Relaxed crystal structures

TlInF4 (Pbcm), relaxed in r2SCAN:
{"group": "Pbcm", "cell": {"a": 6.341, "b": 7.995, "c": 8.089}, "sites": [["In", "4a", 0, 0, 0], ["Tl", "4d", 0.5063, 0.3137, 0.25], ["F", "4c", 0.1115, 0.25, 0], ["F", "4d", 0.0934, -0.0256, 0.25], ["F", "8e", 0.295, -0.0732, -0.06]]}

TlInF4 (P21/m), relaxed in r2SCAN+rVV10:
{"group": "P2_1/m", "cell": {"a": 6.328, "b": 7.918, "c": 7.857, "beta": 88.43}, "sites": [["In", "2a", 0, 0, 0], ["In", "2c", 0, 0, 0.5], ["Tl", "2e", 0.5079, 0.25, 0.3168], ["Tl", "2e", 0.4995, 0.25, 0.8097], ["F", "4f", 0.1029, 0.0552, 0.2479], ["F", "2e", 0.064, 0.25, -0.0794], ["F", "2e", -0.1117, 0.25, 0.5308], ["F", "4f", 0.3026, -0.0542, -0.0659], ["F", "4f", 0.2936, 0.0583, 0.5753]]}

TlIn2F7 (Cmmm), relaxed in r2SCAN+rVV10:
{"group": "Cmmm", "cell": {"a": 6.655, "b": 10.908, "c": 4.154}, "sites": [["Tl", "2c", 0.5, 0, 0.5], ["In", "4i", 0, 0.1925, 0], ["F", "2a", 0, 0, 0], ["F", "4j", 0, 0.2029, 0.5], ["F", "8p", 0.3112, 0.1443, 0]]}

ScIn2F7 (Cm), relaxed in r2SCAN:
{"group": "Cm", "cell": {"a": 12.779, "b": 8.117, "c": 6.358, "beta": 117.74}, "sites": [["In", "2a", 0.2468, 0, 0.4976], ["In", "2a", 0.7532, 0, 0.5303], ["In", "4b", 0.0944, 0.2504, 0.8251], ["Sc", "4b", 0.906, 0.2499, 0.2051], ["F", "4b", 0.9982, 0.2154, 0.0188], ["F", "2a", 0.0931, 0, 0.7615], ["F", "2a", 0.9065, 0, 0.2554], ["F", "2a", 0.4064, 0, 0.165], ["F", "2a", 0.5926, 0, 0.8889], ["F", "4b", 0.0815, 0.2739, 0.4701], ["F", "4b", 0.9162, 0.2697, 0.5497], ["F", "4b", 0.2333, 0.2001, 0.1735], ["F", "4b", 0.7713, 0.2005, 0.8615]]}

TlIn2F7 (C2/m), relaxed in r2SCAN+rVV10:
{"group": "C2/m", "cell": {"a": 12.817, "b": 8.171, "c": 6.337, "beta": 117.43}, "sites": [["Tl", "4i", 0.2416, 0, 0.5008], ["In", "8j", 0.0951, 0.2505, 0.8112], ["F", "4g", 0, 0.1957, 0], ["F", "4i", 0.1008, 0, 0.7488], ["F", "4i", 0.4019, 0, 0.1197], ["F", "8j", 0.0823, 0.2756, 0.4544], ["F", "8j", 0.2304, 0.218, 0.1659]]}

LiTl2In3F12 (R-3m), relaxed in r2SCAN:
{"group": "R-3m", "cell": {"a": 7.793, "c": 18.241}, "sites": [["Li", "3a", 0, 0, 0], ["In", "9d", 0.5, 0, 0.5], ["Tl", "6c", 0, 0, 0.3327], ["F", "18h", 0.8708, 0.1292, 0.06], ["F", "18h", 0.1257, 0.8743, 0.1977]]}

LiTl2In3F12 (C2), relaxed in r2SCAN+rVV10:
{"group": "C2", "cell": {"a": 12.833, "b": 7.795, "c": 7.694, "beta": 123.91}, "sites": [["Li", "2a", 0, 0, 0], ["Tl", "4c", 0.1146, 0.639, 0.3276], ["In", "2b", 0, 0.9971, 0.5], ["In", "4c", 0.2462, 0.2399, 0.0035], ["F", "4c", 0.0717, 0.9664, 0.3239], ["F", "4c", 0.1135, 0.7966, 0.0371], ["F", "4c", 0.1231, 0.1641, 0.066], ["F", "4c", 0.1234, 0.792, 0.6759], ["F", "4c", 0.1358, 0.1813, 0.6809], ["F", "4c", 0.1754, 0.4901, 0.9409]]}

LiTl2In3F12 (P21/c), relaxed in r2SCAN+rVV10:
{"group": "P2_1/c", "cell": {"a": 7.603, "b": 6.754, "c": 12.706, "beta": 123.31}, "sites": [["Li", "2a", 0, 0, 0], ["Tl", "4e", 0.3271, 0.0257, 0.6089], ["In", "2b", 0.5, 0, 0], ["In", "4e", 0.0021, 0.7224, 0.7884], ["F", "4e", 0.0108, 0.5838, 0.1613], ["F", "4e", 0.0187, 0.7263, 0.9579], ["F", "4e", 0.0619, 0.5248, 0.6804], ["F", "4e", 0.3105, 0.0661, 0.0607], ["F", "4e", 0.3233, 0.1807, 0.8371], ["F", "4e", 0.3323, 0.7409, 0.9071]]}

TlIn2F7 (Immm), relaxed in r2SCAN+rVV10:
{"group": "Immm", "cell": {"a": 6.651, "b": 8.279, "c": 10.888}, "sites": [["Tl", "2a", 0, 0, 0], ["Tl", "2d", 0.5, 0, 0.5], ["In", "8l", 0, 0.2481, 0.3083], ["F", "4h", 0, 0.2169, 0.5], ["F", "4i", 0, 0, 0.2789], ["F", "4j", 0.5, 0, 0.182], ["F", "16o", 0.1888, 0.2574, 0.1444]]}

TlIn2F7 (Imm2), relaxed in r2SCAN+rVV10:
{"group": "Imm2", "cell": {"a": 8.191, "b": 10.889, "c": 6.61}, "sites": [["Tl", "2a", 0, 0, 0.02], ["Tl", "2b", 0, 0.5, 0.433], ["In", "8e", 0.2481, 0.3083, -0.022], ["F", "4c", 0.2828, 0, 0.4818], ["F", "4d", 0, 0.2846, 0.0321], ["F", "4d", 0, 0.179, 0.4357], ["F", "8e", 0.2832, 0.1455, 0.166], ["F", "8e", 0.2283, 0.1441, 0.7911]]}
